Relaxed surfaces of TlNbO3 (P4mm)

Miller indices refer to the conventional cell with roughly a = 3.8 Å, c = 5.5 Å. A slab's termination, or an adsorbate's site, needn't be the most stable one. Unless it was free, the lattice is the bulk crystal's, which may come from another functional.

A (001) slab (6 Nb, 18 O and 6 Tl atoms), relaxed in r2SCAN with the first 14 atoms held:
30
Lattice="3.8389 0 0 0 7.6777 0 0 0 31.1622" pbc="T T F"
O 1.919 1.919 11.769
O 1.919 5.758 11.769
Tl 0 0 12.851
Tl 0 3.839 12.851
O 1.919 0 14.95
O 0 1.919 14.95
O 1.919 3.839 14.95
O 0 5.758 14.95
Nb 1.919 1.919 15.457
Nb 1.919 5.758 15.457
O 1.919 1.919 17.23
O 1.919 5.758 17.23
Tl 0 0 18.311
Tl 0 3.839 18.311
Tl 0 0 7.699
O 1.919 0 9.357
O 0 1.863 9.491
O 0 5.815 9.491
O 1.919 3.839 9.584
Nb 1.919 1.956 10.004
Nb 1.919 5.722 10.004
O 1.919 3.839 20.232
O 0 1.934 20.364
O 0 5.744 20.364
O 1.919 0 20.504
Nb 1.919 1.95 20.887
Nb 1.919 5.728 20.887
O 1.919 2.215 22.633
O 1.919 5.463 22.633
Tl 0 3.839 23.707

A (110) slab (6 Nb, 18 O and 6 Tl atoms), relaxed in r2SCAN:
30
Lattice="5.429 0 0 0 5.4607 0 0 0 31.0669" pbc="T T F"
Tl 1.386 5.385 6.638
O 0.223 1.845 7.39
O 0.609 4.44 8.689
Nb 0.268 2.685 8.982
O 4.143 2.495 10.043
O 1.592 1.956 10.123
Tl 0.127 5.428 11.32
Nb 2.844 2.632 11.534
O 2.615 4.376 11.669
O 1.481 1.948 12.821
O 4.219 2.145 12.807
O 0.257 4.388 14.049
Nb 0.198 2.624 14.162
Tl 2.895 5.453 14.19
O 1.564 2.205 15.534
O 4.278 2.205 15.533
Nb 2.912 2.624 16.904
Tl 0.18 5.453 16.877
O 2.972 4.388 17.018
O 4.196 1.948 18.246
O 1.505 2.145 18.26
O 5.329 4.376 19.398
Nb 0.129 2.632 19.533
Tl 2.841 5.428 19.747
O 4.306 1.956 20.944
O 1.429 2.495 21.024
Nb 2.983 2.685 22.084
O 3.323 4.44 22.378
O 2.937 1.845 23.677
Tl 4.101 5.385 24.429

A (001) slab (3 Nb, 9 O and 3 Tl atoms), relaxed in r2SCAN with the first 5 atoms held:
15
Lattice="3.8389 0 0 0 3.8389 0 0 0 29.0626" pbc="T T F"
O 1.919 0 12.851
O 0 1.919 12.851
Nb 1.919 1.919 13.357
O 1.919 1.919 15.13
Tl 0 0 16.212
O 1.919 0 7.529
O 0 1.919 7.529
Nb 1.919 1.919 7.935
O 1.919 1.919 9.739
Tl 0 0 10.532
O 1.919 0 18.599
O 0 1.919 18.599
Nb 1.919 1.919 19.028
O 1.919 1.919 20.848
Tl 0 0 21.637

A (210) slab (14 Nb, 42 O and 14 Tl atoms), relaxed in r2SCAN with the first 26 atoms held:
70
Lattice="8.5839 0 0 0 10.9215 0 0 0 26.7975" pbc="T T F"
O 4.292 1.08 11.682
Nb 4.292 2.853 11.682
O 0 3.359 11.682
O 4.292 6.54 11.682
Nb 4.292 8.313 11.682
O 0 8.82 11.682
O 2.575 3.359 12.54
Tl 6.867 5.459 12.54
O 2.575 8.82 12.54
Tl 6.867 10.919 12.54
O 0.858 1.08 13.399
Nb 0.858 2.853 13.399
O 5.15 3.359 13.399
O 0.858 6.54 13.399
Nb 0.858 8.313 13.399
O 5.15 8.82 13.399
O 7.726 3.359 14.257
Tl 3.434 5.459 14.257
O 7.726 8.82 14.257
Tl 3.434 10.919 14.257
O 6.009 1.08 15.116
Nb 6.009 2.853 15.116
O 1.717 3.359 15.116
O 6.009 6.54 15.116
Nb 6.009 8.313 15.116
O 1.717 8.82 15.116
Tl 0.353 10.451 6.966
O 2.839 2.959 7.099
O 2.217 8.788 7.17
Tl 6.144 5.586 7.655
O 2.914 5.867 8.121
O 6.716 3.417 8.355
Nb 2.498 3.966 8.459
O 7.425 9.213 8.496
Nb 2.474 7.712 8.558
Tl 5.527 0.043 8.869
O 0.739 3.682 9.027
O 0.868 7.653 9.385
O 7.726 1.121 9.793
O 3.512 8.641 9.834
Nb 7.603 2.928 9.85
O 3.507 3.372 9.932
O 7.012 6.532 9.858
Nb 7.561 8.237 10.039
Tl 1.623 0.047 10.775
O 5.926 9.015 10.831
O 6.009 3.303 10.94
Tl 1.575 5.453 11.138
Tl 0.142 10.914 15.659
O 4.292 8.764 15.858
O 4.375 3.554 15.967
Tl 0.094 5.507 16.023
Nb 2.74 2.776 16.759
O 3.289 1.071 16.939
Nb 2.698 8.389 16.947
O 6.793 8.833 16.865
O 6.788 3.181 16.963
O 2.575 6.582 17.005
O 0.849 2.192 17.412
O 0.978 9.143 17.77
Tl 4.774 5.504 17.929
Nb 7.826 2.252 18.24
O 2.875 3.753 18.302
Nb 7.802 9.427 18.339
O 3.585 8.878 18.443
O 7.386 0.407 18.677
Tl 4.157 0.126 19.143
O 8.084 3.327 19.628
O 7.462 8.42 19.699
Tl 1.364 4.99 19.832
